Relaxed point defects in Cd2Ge2As3P (C2)

Each is one defect in a periodic cell, named by the atoms that it adds and removes. Nearby atoms may have rearranged, and its site needn't be the most stable one. Unless it was free, the lattice is the bulk crystal's, which may come from another functional.

Co in place of one Cd atom (As18Cd11CoGe12P6, atomic moments summing to 2.7 μB), relaxed in HSE06:
48
Lattice="-3.5676 8.8811 -5.2092 3.5676 8.8811 5.2092 5.4028 0 -10.4432" pbc="T T T"
As 3.032 4.507 -11.88
As 2.891 10.322 -11.853
Co 1.007 8.89 -11.158
As 5.402 1.722 -10.437
As 5.376 13.595 -10.41
Cd 3.508 11.81 -9.759
Cd 3.491 5.963 -9.727
As 1.475 7.562 -9.125
Ge 5.959 8.962 -8.47
Ge 5.895 3.018 -8.437
Ge 5.914 14.922 -8.428
P 4.025 4.286 -7.849
P 4.072 10.195 -7.846
P 4.088 16.215 -7.687
Ge 2.175 3.023 -7.201
Ge 2.178 8.964 -7.246
Ge 2.185 14.922 -7.194
As 0.329 4.519 -6.688
As 6.597 7.476 -6.65
As 0.334 10.426 -6.676
Cd 4.575 11.86 -5.958
Cd 4.581 5.925 -5.949
Cd -1.675 8.882 -5.93
As 2.831 1.657 -5.278
As 2.688 7.655 -5.248
As 2.677 13.571 -5.233
Cd 0.823 5.916 -4.511
Cd 7.096 8.877 -4.46
Cd 0.803 11.833 -4.5
As 5.113 4.519 -3.786
As -1.175 7.458 -3.762
As 5.066 10.424 -3.8
Ge 3.26 3.021 -3.282
Ge 3.2 8.969 -3.252
Ge 3.247 14.907 -3.287
P 1.37 4.248 -2.642
P 1.323 10.208 -2.589
P 1.358 16.116 -2.619
Ge -0.515 3.034 -1.98
Ge -0.553 8.959 -1.953
Ge -0.525 14.891 -1.963
As 3.859 7.458 -1.456
Cd 1.894 5.862 -0.715
Cd 1.874 11.887 -0.711
As 0.025 7.629 0.005
Cd 4.441 8.894 0.682
As 2.418 10.426 1.42
As 2.367 4.473 1.483

Co in place of one Cd atom (As18Cd11CoGe12P6, charge -1, atomic moments summing to 1.9 μB), relaxed in HSE06:
48
Lattice="-3.5676 8.8811 -5.2092 3.5676 8.8811 5.2092 5.4028 0 -10.4432" pbc="T T T"
As 3.036 4.505 -11.888
As 2.813 10.256 -11.831
Co 0.865 8.87 -11.24
As 5.406 1.718 -10.426
As 5.373 13.558 -10.43
Cd 3.482 11.782 -9.796
Cd 3.45 5.982 -9.724
As 1.447 7.615 -9.203
Ge 5.94 8.967 -8.472
Ge 5.908 14.897 -8.458
Ge 5.896 2.992 -8.401
P 4.03 4.299 -7.858
P 4.068 10.216 -7.837
P 4.126 16.188 -7.682
Ge 2.182 8.938 -7.276
Ge 2.194 3.032 -7.167
Ge 2.225 14.906 -7.206
As 0.338 4.53 -6.7
As 6.617 7.479 -6.66
As 0.347 10.417 -6.679
Cd 4.592 5.924 -5.95
Cd -1.671 8.882 -5.923
Cd 4.583 11.858 -5.934
As 2.693 7.652 -5.253
As 2.882 1.682 -5.25
As 2.683 13.566 -5.221
Cd 0.82 5.923 -4.509
Cd 0.804 11.833 -4.502
Cd 7.111 8.857 -4.434
As 5.106 4.511 -3.78
As 5.079 10.423 -3.767
As -1.184 7.461 -3.746
Ge 3.24 3.039 -3.259
Ge 3.206 8.962 -3.252
Ge 3.271 14.938 -3.296
P 1.366 4.279 -2.612
P 1.33 10.208 -2.594
P 1.363 16.13 -2.625
Ge -0.509 3.036 -1.968
Ge -0.506 14.883 -1.97
Ge -0.574 8.991 -1.945
As 3.898 7.456 -1.461
Cd 1.9 5.899 -0.691
Cd 1.891 11.878 -0.717
As 0.009 7.631 0.004
Cd 4.482 8.924 0.671
As 2.419 10.419 1.434
As 2.352 4.466 1.487

Co in place of one Cd atom (As18Cd11CoGe12P6, charge +3), relaxed in HSE06:
48
Lattice="-3.5676 8.8811 -5.2092 3.5676 8.8811 5.2092 5.4028 0 -10.4432" pbc="T T T"
As 3.046 4.475 -11.852
As 2.719 10.2 -11.765
Co 0.901 8.934 -11.207
As 5.389 13.598 -10.381
Cd 3.528 5.948 -9.748
Cd 3.528 11.824 -9.703
As 1.459 7.682 -9.357
Ge 5.838 2.975 -8.414
Ge 6.042 8.952 -8.423
Ge 6.009 14.905 -8.396
P 4.123 10.185 -7.874
P 3.998 4.289 -7.828
P 4.225 16.302 -7.535
Ge 2.198 8.997 -7.334
Ge 2.162 2.974 -7.245
Ge 2.189 14.982 -7.148
As 0.368 4.572 -6.73
As 0.351 10.432 -6.695
As 6.624 7.47 -6.585
Cd 4.564 5.942 -5.958
Cd 4.558 11.858 -5.976
Cd -1.642 8.878 -5.932
As 2.655 7.665 -5.317
As 2.658 13.558 -5.265
As 2.92 1.623 -5.246
Cd 0.843 5.916 -4.528
Cd 0.797 11.791 -4.497
Cd 7.115 8.9 -4.408
As 5.157 4.588 -3.799
As 5.037 10.383 -3.826
As -1.137 7.51 -3.731
As -1.19 13.294 -3.649
Ge 3.234 14.922 -3.368
Ge 3.319 3.064 -3.257
Ge 3.129 8.958 -3.278
P 1.375 4.278 -2.657
P 1.374 16.127 -2.61
P 1.294 10.235 -2.548
Ge -0.468 3.02 -1.954
Ge -0.529 8.913 -1.864
Ge -0.509 14.88 -1.932
As 3.816 7.488 -1.453
Cd 1.94 5.762 -0.665
Cd 1.909 11.927 -0.71
As 0.029 1.693 0.018
As 0.08 7.596 0.071
Cd 4.429 8.862 0.694
As 2.46 10.467 1.419

Co in place of one Cd atom (As18Cd11CoGe12P6, charge -3), relaxed in HSE06:
48
Lattice="-3.5676 8.8811 -5.2092 3.5676 8.8811 5.2092 5.4028 0 -10.4432" pbc="T T T"
As 3.028 4.524 -11.904
As 2.698 10.219 -11.76
Co 1.014 8.858 -11.164
As 5.369 13.591 -10.428
Cd 3.463 11.821 -9.813
Cd 3.465 5.932 -9.69
As 1.468 7.621 -9.35
Ge 5.919 8.958 -8.479
Ge 5.911 2.945 -8.394
Ge 5.839 14.986 -8.423
P 4.052 10.219 -7.851
P 4.026 4.22 -7.844
P 4.166 16.418 -7.548
Ge 2.169 8.902 -7.345
Ge 2.281 15.004 -7.23
Ge 2.218 2.909 -7.113
As 0.388 4.497 -6.706
As 6.579 7.449 -6.672
As 0.347 10.399 -6.719
Cd 4.565 5.867 -5.938
Cd -1.661 8.866 -5.929
Cd 4.574 11.88 -5.944
As 2.973 1.401 -5.299
As 2.675 7.64 -5.283
As 2.693 13.623 -5.242
Cd 0.793 5.909 -4.509
Cd 7.112 8.83 -4.45
Cd 0.843 11.837 -4.547
As 5.084 10.417 -3.799
As 5.086 4.51 -3.743
As -1.189 7.474 -3.727
Ge 3.237 2.951 -3.371
Ge 3.208 8.964 -3.286
Ge 3.304 14.956 -3.289
P 1.374 4.22 -2.652
P 1.329 10.203 -2.613
P 1.345 16.111 -2.629
Ge -0.527 3.041 -1.982
Ge -0.527 14.864 -2
Ge -0.623 9.028 -1.924
As 3.866 7.456 -1.483
Cd 1.888 5.879 -0.746
Cd 1.898 11.9 -0.747
As -0.001 1.706 -0.005
As 0.004 7.625 -0.006
Cd 4.422 8.889 0.674
As 2.353 4.444 1.443
As 2.386 10.424 1.418

Co in place of one Cd atom (As18Cd11CoGe12P6, charge -2, atomic moments summing to 1.3 μB), relaxed in HSE06:
48
Lattice="-3.5676 8.8811 -5.2092 3.5676 8.8811 5.2092 5.4028 0 -10.4432" pbc="T T T"
As 3.015 4.519 -11.896
As 2.8 10.264 -11.829
Co 0.924 8.849 -11.223
As 5.378 13.571 -10.466
As 5.403 1.715 -10.438
Cd 3.473 11.802 -9.806
Cd 3.474 5.945 -9.709
As 1.488 7.599 -9.228
Ge 5.939 8.974 -8.463
Ge 5.881 14.912 -8.468
Ge 5.916 2.983 -8.413
P 4.033 4.241 -7.852
P 4.056 10.22 -7.843
P 4.149 16.26 -7.662
Ge 2.168 8.94 -7.295
Ge 2.243 14.954 -7.214
Ge 2.215 2.945 -7.137
As 0.38 4.5 -6.707
As 6.59 7.469 -6.655
As 0.334 10.423 -6.691
Cd 4.583 5.889 -5.946
Cd -1.673 8.874 -5.94
Cd 4.561 11.879 -5.939
As 2.93 1.555 -5.254
As 2.677 7.637 -5.277
As 2.684 13.613 -5.223
Cd 0.799 5.894 -4.511
Cd 0.834 11.834 -4.518
Cd 7.1 8.863 -4.437
As 5.103 4.513 -3.759
As -1.189 7.456 -3.761
As 5.076 10.421 -3.793
Ge 3.232 3.022 -3.303
Ge 3.205 8.956 -3.282
Ge 3.285 14.953 -3.281
P 1.356 4.26 -2.606
P 1.334 10.194 -2.599
P 1.344 16.134 -2.649
Ge -0.528 3.05 -1.963
Ge -0.59 8.991 -1.952
Ge -0.519 14.892 -2
As 3.871 7.459 -1.48
Cd 1.889 5.898 -0.709
Cd 1.912 11.895 -0.735
As 0.009 7.645 0.008
Cd 4.445 8.922 0.647
As 2.407 10.437 1.428
As 2.367 4.461 1.457

Co in place of one Cd atom (As18Cd11CoGe12P6, charge +2, atomic moments summing to 1.5 μB), loosely relaxed in HSE06:
48
Lattice="-3.5676 8.8811 -5.2092 3.5676 8.8811 5.2092 5.4028 0 -10.4432" pbc="T T T"
As 3.011 4.512 -11.882
As 2.873 10.323 -11.832
Co 1.001 8.879 -11.164
As 5.385 13.61 -10.41
Cd 3.526 11.81 -9.759
Cd 3.509 5.942 -9.743
As 1.484 7.567 -9.145
Ge 5.981 8.947 -8.471
Ge 5.896 3.007 -8.437
Ge 5.908 14.936 -8.428
P 4.018 4.283 -7.855
P 4.077 10.178 -7.862
P 4.073 16.238 -7.687
Ge 2.187 8.944 -7.257
Ge 2.166 3.006 -7.22
Ge 2.172 14.928 -7.209
As 0.321 4.526 -6.689
As 0.339 10.421 -6.683
As 6.594 7.475 -6.64
Cd 4.571 5.918 -5.964
Cd 4.562 11.843 -5.985
Cd -1.669 8.88 -5.935
As 2.828 1.643 -5.286
As 2.685 7.653 -5.254
As 2.676 13.586 -5.243
Cd 0.827 5.908 -4.52
Cd 7.098 8.882 -4.471
Cd 0.807 11.816 -4.515
As 5.127 4.534 -3.805
As -1.174 7.469 -3.77
As 5.051 10.421 -3.824
Ge 3.284 3.01 -3.3
Ge 3.183 8.961 -3.265
Ge 3.249 14.91 -3.293
P 1.368 4.234 -2.662
P 1.302 10.205 -2.589
P 1.364 16.137 -2.622
Ge -0.522 3.023 -1.991
Ge -0.515 14.897 -1.973
Ge -0.565 8.939 -1.943
As 3.832 7.465 -1.456
Cd 1.888 5.822 -0.737
Cd 1.872 11.878 -0.731
As 0.002 1.719 0.004
As 0.036 7.627 0.011
Cd 4.441 8.879 0.668
As 2.425 10.431 1.397
As 2.374 4.482 1.478

Fe in place of one Cd atom (As18Cd11FeGe12P6, atomic moments summing to 3.6 μB), loosely relaxed in r2SCAN+rVV10:
48
Lattice="-3.5676 8.8811 -5.2092 3.5676 8.8811 5.2092 5.4028 0 -10.4432" pbc="T T T"
As 3.027 4.502 -11.877
As 2.874 10.332 -11.839
Fe 1.007 8.884 -11.167
As 5.402 1.716 -10.441
As 5.38 13.591 -10.404
Cd 3.515 11.821 -9.751
Cd 3.483 5.953 -9.726
As 1.471 7.569 -9.149
Ge 5.968 8.958 -8.464
Ge 5.884 3.029 -8.443
Ge 5.912 14.929 -8.421
P 4.014 4.301 -7.85
P 4.086 10.212 -7.848
P 4.093 16.237 -7.641
Ge 2.192 8.974 -7.257
Ge 2.172 3.017 -7.207
Ge 2.173 14.926 -7.186
As 0.334 4.526 -6.683
As 0.338 10.424 -6.675
As 6.611 7.477 -6.632
Cd 4.583 5.93 -5.963
Cd 4.568 11.864 -5.961
Cd -1.672 8.885 -5.935
As 2.865 1.628 -5.296
As 2.679 7.638 -5.258
As 2.659 13.546 -5.24
Cd 0.817 5.918 -4.501
Cd 0.79 11.82 -4.491
Cd 7.104 8.883 -4.431
As 5.121 4.533 -3.8
As -1.176 7.467 -3.764
As 5.055 10.424 -3.811
Ge 3.273 3.019 -3.288
Ge 3.181 8.971 -3.261
Ge 3.239 14.894 -3.304
P 1.373 4.244 -2.655
P 1.306 10.221 -2.577
P 1.363 16.121 -2.615
Ge -0.514 3.036 -1.984
Ge -0.519 14.885 -1.963
Ge -0.562 8.943 -1.931
As 3.847 7.47 -1.458
Cd 1.898 5.855 -0.735
Cd 1.88 11.892 -0.712
As 0.032 7.601 0.021
Cd 4.458 8.888 0.688
As 2.431 10.425 1.412
As 2.362 4.479 1.477

Fe in place of one Cd atom (As18Cd11FeGe12P6, charge +2, atomic moments summing to 3.6 μB), loosely relaxed in r2SCAN+rVV10:
48
Lattice="-3.5676 8.8811 -5.2092 3.5676 8.8811 5.2092 5.4028 0 -10.4432" pbc="T T T"
As 3.018 4.497 -11.875
As 2.832 10.323 -11.847
Fe 0.983 8.899 -11.161
As 5.387 1.71 -10.442
As 5.365 13.588 -10.41
Cd 3.491 5.952 -9.751
Cd 3.512 11.81 -9.744
As 1.47 7.604 -9.165
Ge 5.856 3.041 -8.462
Ge 5.998 8.955 -8.469
Ge 5.939 14.914 -8.431
P 4.105 10.212 -7.864
P 4.001 4.334 -7.846
P 4.094 16.23 -7.635
Ge 2.17 3.013 -7.236
Ge 2.207 8.989 -7.247
Ge 2.145 14.923 -7.158
As 0.34 4.54 -6.675
As 0.336 10.43 -6.669
As 6.621 7.479 -6.638
Cd 4.587 5.945 -5.961
Cd 4.573 11.838 -5.965
Cd -1.682 8.896 -5.941
As 2.853 1.66 -5.284
As 2.682 7.641 -5.26
As 2.67 13.528 -5.246
Cd 0.83 5.928 -4.503
Cd 0.804 11.796 -4.483
Cd 7.096 8.864 -4.44
As 5.14 4.557 -3.806
As -1.173 7.485 -3.78
As 5.05 10.407 -3.814
As -1.189 13.338 -3.728
Ge 3.297 3.04 -3.259
Ge 3.163 8.962 -3.254
Ge 3.24 14.87 -3.316
P 1.37 4.26 -2.66
P 1.291 10.226 -2.56
P 1.38 16.126 -2.61
Ge -0.508 3.028 -1.985
Ge -0.514 14.877 -1.97
Ge -0.561 8.908 -1.919
As 3.825 7.483 -1.433
Cd 1.897 5.825 -0.721
Cd 1.875 11.9 -0.718
As 0.04 7.592 0.032
Cd 4.455 8.872 0.703
As 2.45 10.445 1.397

Fe in place of one Cd atom (As18Cd11FeGe12P6, charge -2, atomic moments summing to 2.1 μB), loosely relaxed in r2SCAN+rVV10:
48
Lattice="-3.5676 8.8811 -5.2092 3.5676 8.8811 5.2092 5.4028 0 -10.4432" pbc="T T T"
As 3.014 4.503 -11.896
As 2.725 10.238 -11.733
Fe 0.902 8.861 -11.22
As 5.371 13.567 -10.427
Cd 3.489 11.805 -9.767
Cd 3.469 5.954 -9.733
As 1.474 7.624 -9.319
Ge 5.956 8.966 -8.469
Ge 5.889 2.978 -8.372
Ge 5.891 14.941 -8.447
P 4.017 4.294 -7.857
P 4.08 10.216 -7.833
P 4.13 16.28 -7.625
Ge 2.19 8.911 -7.314
Ge 2.188 3.006 -7.151
Ge 2.219 14.943 -7.207
As 0.338 4.538 -6.697
As 0.359 10.406 -6.689
As 6.606 7.47 -6.641
Cd 4.57 5.912 -5.95
Cd -1.659 8.88 -5.918
Cd 4.559 11.868 -5.935
As 2.939 1.571 -5.28
As 2.69 7.651 -5.253
As 2.664 13.575 -5.228
Cd 0.811 5.932 -4.509
Cd 0.813 11.814 -4.503
Cd 7.125 8.874 -4.438
As 5.102 4.52 -3.779
As 5.091 10.433 -3.791
As -1.176 7.481 -3.73
Ge 3.241 3.011 -3.288
Ge 3.227 8.965 -3.252
Ge 3.285 14.951 -3.311
P 1.364 4.273 -2.63
P 1.349 10.203 -2.593
P 1.363 16.12 -2.609
Ge -0.515 3.046 -1.974
Ge -0.518 14.872 -1.984
Ge -0.598 9.033 -1.921
As 3.872 7.46 -1.436
Cd 1.886 5.888 -0.706
Cd 1.884 11.887 -0.736
As 0.017 1.727 0.013
As 0.012 7.63 0.007
Cd 4.483 8.904 0.695
As 2.435 10.428 1.413
As 2.352 4.449 1.469

Fe in place of one Cd atom (As18Cd11FeGe12P6, charge -4), loosely relaxed in r2SCAN+rVV10:
48
Lattice="-3.5676 8.8811 -5.2092 3.5676 8.8811 5.2092 5.4028 0 -10.4432" pbc="T T T"
As 3.035 4.571 -11.868
As 2.698 10.258 -11.656
Fe 1.035 8.888 -11.115
As 5.417 7.647 -10.419
Cd 3.49 11.896 -9.754
Cd 3.524 5.919 -9.628
As 1.533 7.63 -9.365
Ge 5.948 2.948 -8.358
Ge 5.914 8.987 -8.448
Ge 5.813 15.018 -8.406
P 4.045 4.202 -7.796
P 4.06 10.267 -7.815
P 4.166 16.519 -7.53
Ge 2.179 8.931 -7.33
Ge 2.3 15.055 -7.206
Ge 2.221 2.896 -7.07
As 0.397 4.51 -6.656
As 6.552 7.451 -6.658
As 0.354 10.438 -6.703
Cd 4.543 5.867 -5.905
Cd -1.637 8.894 -5.902
Cd 4.591 11.925 -5.912
As 2.931 1.31 -5.263
As 2.663 7.647 -5.264
As 2.719 13.668 -5.213
Cd 0.772 5.931 -4.463
Cd 7.121 8.851 -4.472
Cd 0.88 11.881 -4.537
As 5.109 10.439 -3.794
As 5.085 4.544 -3.704
As -1.204 7.51 -3.694
Ge 3.228 2.962 -3.383
Ge 3.232 8.984 -3.281
Ge 3.325 14.989 -3.241
P 1.372 4.241 -2.627
P 1.357 10.223 -2.629
P 1.348 16.136 -2.58
Ge -0.528 14.881 -1.994
Ge -0.528 3.076 -1.943
Ge -0.613 9.065 -1.892
As 3.864 7.486 -1.456
Cd 1.91 11.899 -0.767
Cd 1.886 5.91 -0.745
As 0.013 1.716 0.016
As 0.007 13.602 0.005
Cd 4.353 8.874 0.736
As 2.372 4.478 1.428
As 2.368 10.468 1.44

Fe in place of one Cd atom (As18Cd11FeGe12P6, charge -3, atomic moments summing to 1.4 μB), loosely relaxed in r2SCAN+rVV10:
48
Lattice="-3.5676 8.8811 -5.2092 3.5676 8.8811 5.2092 5.4028 0 -10.4432" pbc="T T T"
As 3.032 4.533 -11.904
As 2.705 10.224 -11.713
Fe 0.941 8.874 -11.142
As 5.377 13.576 -10.46
Cd 3.486 11.825 -9.78
Cd 3.523 5.909 -9.699
As 1.53 7.592 -9.34
Ge 5.939 8.98 -8.469
Ge 5.919 2.944 -8.377
Ge 5.829 14.975 -8.437
P 4.049 4.246 -7.83
P 4.075 10.242 -7.829
P 4.137 16.428 -7.58
Ge 2.193 8.917 -7.326
Ge 2.251 15.01 -7.215
Ge 2.215 2.955 -7.138
As 0.385 4.535 -6.708
As 6.606 7.464 -6.668
As 0.36 10.416 -6.708
Cd 4.59 5.896 -5.937
Cd -1.64 8.87 -5.921
Cd 4.584 11.902 -5.937
As 2.927 1.5 -5.268
As 2.697 7.649 -5.264
As 2.684 13.616 -5.242
Cd 0.798 5.94 -4.509
Cd 7.125 8.869 -4.47
Cd 0.844 11.838 -4.529
As 5.101 10.435 -3.807
As 5.108 4.527 -3.747
As -1.194 7.479 -3.721
Ge 3.239 3.011 -3.318
Ge 3.228 8.979 -3.269
Ge 3.302 14.964 -3.307
P 1.365 4.271 -2.643
P 1.356 10.22 -2.613
P 1.365 16.129 -2.622
Ge -0.513 3.058 -1.97
Ge -0.509 14.866 -2.018
Ge -0.601 9.037 -1.92
As 3.852 7.47 -1.453
Cd 1.906 11.911 -0.756
Cd 1.878 5.894 -0.733
As 0.027 1.71 -0.004
As 0.02 7.634 0.009
Cd 4.43 8.899 0.69
As 2.357 4.45 1.433
As 2.41 10.45 1.411

Fe in place of one Cd atom (As18Cd11FeGe12P6, charge -1, atomic moments summing to 2.8 μB), loosely relaxed in r2SCAN+rVV10:
48
Lattice="-3.5676 8.8811 -5.2092 3.5676 8.8811 5.2092 5.4028 0 -10.4432" pbc="T T T"
As 3.026 4.509 -11.884
As 2.826 10.284 -11.818
Fe 1.008 8.881 -11.161
As 5.368 13.592 -10.396
Cd 3.498 11.804 -9.765
Cd 3.472 5.964 -9.723
As 1.466 7.603 -9.203
Ge 5.957 8.96 -8.467
Ge 5.889 3.008 -8.418
Ge 5.893 14.954 -8.415
P 4.01 4.292 -7.854
P 4.08 10.212 -7.84
P 4.103 16.289 -7.618
Ge 2.195 8.939 -7.266
Ge 2.169 3.012 -7.176
Ge 2.2 14.939 -7.214
As 0.329 4.538 -6.696
As 0.348 10.412 -6.677
As 6.609 7.479 -6.636
Cd 4.583 5.917 -5.959
Cd 4.563 11.872 -5.952
Cd -1.665 8.879 -5.922
As 2.879 1.581 -5.302
As 2.69 7.638 -5.246
As 2.657 13.568 -5.244
Cd 0.818 5.917 -4.505
Cd 0.801 11.823 -4.499
Cd 7.112 8.878 -4.429
As 5.104 4.515 -3.794
As 5.069 10.433 -3.805
As -1.168 7.469 -3.743
Ge 3.26 2.986 -3.304
Ge 3.204 8.972 -3.257
Ge 3.254 14.923 -3.312
P 1.375 4.239 -2.657
P 1.329 10.22 -2.582
P 1.36 16.129 -2.616
Ge -0.515 3.037 -1.983
Ge -0.517 14.884 -1.965
Ge -0.56 8.982 -1.925
As 3.854 7.458 -1.459
Cd 1.896 5.853 -0.734
Cd 1.876 11.902 -0.715
As 0.006 1.719 0.004
As 0.032 7.607 0.011
Cd 4.447 8.891 0.682
As 2.42 10.425 1.413
As 2.36 4.471 1.478

Fe in place of one Cd atom (As18Cd11FeGe12P6, charge +1, atomic moments summing to 4.2 μB), loosely relaxed in r2SCAN+rVV10:
48
Lattice="-3.5676 8.8811 -5.2092 3.5676 8.8811 5.2092 5.4028 0 -10.4432" pbc="T T T"
As 3.024 4.502 -11.874
As 2.865 10.315 -11.867
Fe 0.997 8.892 -11.168
As 5.394 1.707 -10.442
As 5.365 13.581 -10.41
Cd 3.485 5.965 -9.738
Cd 3.503 11.805 -9.747
As 1.455 7.592 -9.145
Ge 5.865 3.042 -8.463
Ge 5.985 8.958 -8.467
Ge 5.936 14.916 -8.433
P 4.1 10.209 -7.856
P 4.007 4.32 -7.844
P 4.095 16.217 -7.649
Ge 2.172 3.016 -7.229
Ge 2.203 8.992 -7.243
Ge 2.154 14.923 -7.171
As 0.342 4.535 -6.68
As 0.34 10.426 -6.662
As 6.617 7.473 -6.64
Cd 4.587 5.941 -5.96
Cd 4.576 11.851 -5.965
Cd -1.677 8.894 -5.94
As 2.849 1.659 -5.276
As 2.683 7.639 -5.259
As 2.67 13.536 -5.247
Cd 0.829 5.923 -4.5
Cd 0.801 11.816 -4.48
Cd 7.098 8.873 -4.446
As 5.128 4.54 -3.804
As -1.173 7.472 -3.779
As 5.053 10.409 -3.813
Ge 3.283 3.037 -3.251
Ge 3.174 8.966 -3.258
Ge 3.226 14.882 -3.31
P 1.368 4.252 -2.653
P 1.304 10.222 -2.57
P 1.367 16.125 -2.611
Ge -0.513 3.035 -1.979
Ge -0.514 14.881 -1.966
Ge -0.548 8.92 -1.933
As 3.838 7.475 -1.446
Cd 1.896 5.845 -0.726
Cd 1.88 11.898 -0.714
As 0.036 7.596 0.026
Cd 4.448 8.884 0.698
As 2.437 10.439 1.411
As 2.371 4.465 1.482

Fe in place of one Cd atom (As18Cd11FeGe12P6, charge +1, atomic moments summing to 4.3 μB), relaxed in HSE06:
48
Lattice="-3.5676 8.8811 -5.2092 3.5676 8.8811 5.2092 5.4028 0 -10.4432" pbc="T T T"
As 3.032 4.499 -11.883
As 2.899 10.354 -11.864
Fe 1.003 8.89 -11.159
As 5.401 1.714 -10.441
As 5.379 13.583 -10.411
Cd 3.497 5.96 -9.746
Cd 3.511 11.821 -9.735
As 1.468 7.562 -9.103
Ge 5.869 3.042 -8.463
Ge 5.97 8.959 -8.472
Ge 5.936 14.907 -8.437
P 4.089 10.203 -7.851
P 4.016 4.311 -7.843
P 4.087 16.198 -7.693
Ge 2.172 3.028 -7.23
Ge 2.2 8.984 -7.234
Ge 2.167 14.916 -7.176
As 0.331 4.524 -6.689
As 6.608 7.474 -6.654
As 0.338 10.422 -6.677
Cd 4.582 11.851 -5.958
Cd 4.585 5.941 -5.948
Cd -1.674 8.886 -5.931
As 2.819 1.681 -5.27
As 2.686 7.648 -5.251
As 2.677 13.549 -5.241
Cd 0.825 5.922 -4.513
Cd 7.09 8.883 -4.469
Cd 0.798 11.822 -4.494
As 5.118 4.533 -3.789
As -1.177 7.465 -3.763
As 5.053 10.411 -3.798
Ge 3.275 3.039 -3.258
Ge 3.177 8.966 -3.256
Ge 3.221 14.886 -3.299
P 1.369 4.256 -2.65
P 1.307 10.212 -2.58
P 1.36 16.12 -2.614
Ge -0.504 3.034 -1.979
Ge -0.52 14.884 -1.96
Ge -0.55 8.93 -1.937
As 3.852 7.465 -1.461
Cd 1.899 5.853 -0.715
Cd 1.878 11.885 -0.711
As 0.032 7.61 0.017
Cd 4.431 8.873 0.686
As 2.427 10.433 1.421
As 2.37 4.47 1.488

Fe in place of one Cd atom (As18Cd11FeGe12P6, atomic moments summing to 3.7 μB), loosely relaxed in HSE06:
48
Lattice="-3.5676 8.8811 -5.2092 3.5676 8.8811 5.2092 5.4028 0 -10.4432" pbc="T T T"
As 3.03 4.5 -11.891
As 2.921 10.354 -11.874
Fe 1.006 8.882 -11.162
As 5.386 13.576 -10.423
Cd 3.504 11.822 -9.756
Cd 3.484 5.954 -9.733
As 1.464 7.532 -9.082
Ge 5.902 3.033 -8.451
Ge 5.945 8.961 -8.467
Ge 5.916 14.903 -8.448
P 4.034 4.299 -7.85
P 4.067 10.208 -7.847
P 4.088 16.185 -7.721
Ge 2.188 3.03 -7.199
Ge 2.185 8.965 -7.237
Ge 2.19 14.908 -7.188
As 0.333 4.509 -6.685
As 6.604 7.474 -6.657
As 0.335 10.425 -6.68
Cd 4.578 11.855 -5.951
Cd 4.586 5.928 -5.948
Cd -1.673 8.885 -5.928
As 2.817 1.679 -5.261
As 2.687 7.644 -5.247
As 2.68 13.554 -5.229
Cd 0.816 5.918 -4.51
Cd 7.098 8.881 -4.465
Cd 0.796 11.834 -4.501
As 5.1 4.52 -3.778
As -1.185 7.461 -3.759
As 5.066 10.422 -3.785
Ge 3.247 3.033 -3.272
Ge 3.193 8.969 -3.26
Ge 3.228 14.892 -3.276
P 1.365 4.264 -2.631
P 1.323 10.214 -2.593
P 1.356 16.126 -2.615
Ge -0.511 3.035 -1.978
Ge -0.546 8.958 -1.952
Ge -0.517 14.889 -1.965
As 3.876 7.466 -1.469
Cd 1.893 5.889 -0.721
Cd 1.883 11.87 -0.707
As 0.004 1.72 0.004
As 0.013 7.627 0.009
Cd 4.442 8.895 0.683
As 2.411 10.417 1.433
As 2.365 4.492 1.47

Fe in place of one Cd atom (As18Cd11FeGe12P6, charge -1, atomic moments summing to 2.9 μB), loosely relaxed in HSE06:
48
Lattice="-3.5676 8.8811 -5.2092 3.5676 8.8811 5.2092 5.4028 0 -10.4432" pbc="T T T"
As 3.029 4.509 -11.894
As 2.875 10.308 -11.862
Fe 1.009 8.869 -11.168
As 5.372 13.579 -10.413
Cd 3.486 11.8 -9.778
Cd 3.463 5.968 -9.725
As 1.456 7.574 -9.132
Ge 5.937 8.963 -8.473
Ge 5.904 3.018 -8.429
Ge 5.89 14.928 -8.439
P 4.026 4.291 -7.855
P 4.063 10.209 -7.839
P 4.099 16.229 -7.676
Ge 2.183 3.024 -7.167
Ge 2.186 8.939 -7.244
Ge 2.214 14.917 -7.217
As 0.328 4.522 -6.696
As 6.605 7.479 -6.657
As 0.341 10.416 -6.682
Cd 4.59 5.913 -5.946
Cd -1.668 8.879 -5.919
Cd 4.574 11.864 -5.944
As 2.852 1.631 -5.279
As 2.698 7.643 -5.237
As 2.676 13.573 -5.234
Cd 0.815 5.918 -4.51
Cd 0.805 11.836 -4.506
Cd 7.109 8.871 -4.445
As 5.088 4.501 -3.775
As 5.079 10.432 -3.78
As -1.181 7.463 -3.742
Ge 3.234 3.001 -3.294
Ge 3.214 8.971 -3.255
Ge 3.247 14.918 -3.286
P 1.367 4.257 -2.634
P 1.342 10.214 -2.595
P 1.354 16.131 -2.62
Ge -0.514 3.038 -1.975
Ge -0.515 14.889 -1.965
Ge -0.548 8.989 -1.948
As 3.883 7.456 -1.471
Cd 1.896 5.886 -0.722
Cd 1.879 11.886 -0.707
As 0.005 1.721 0.007
As 0.013 7.627 0.001
Cd 4.448 8.905 0.672
As 2.405 10.42 1.434
As 2.362 4.486 1.473
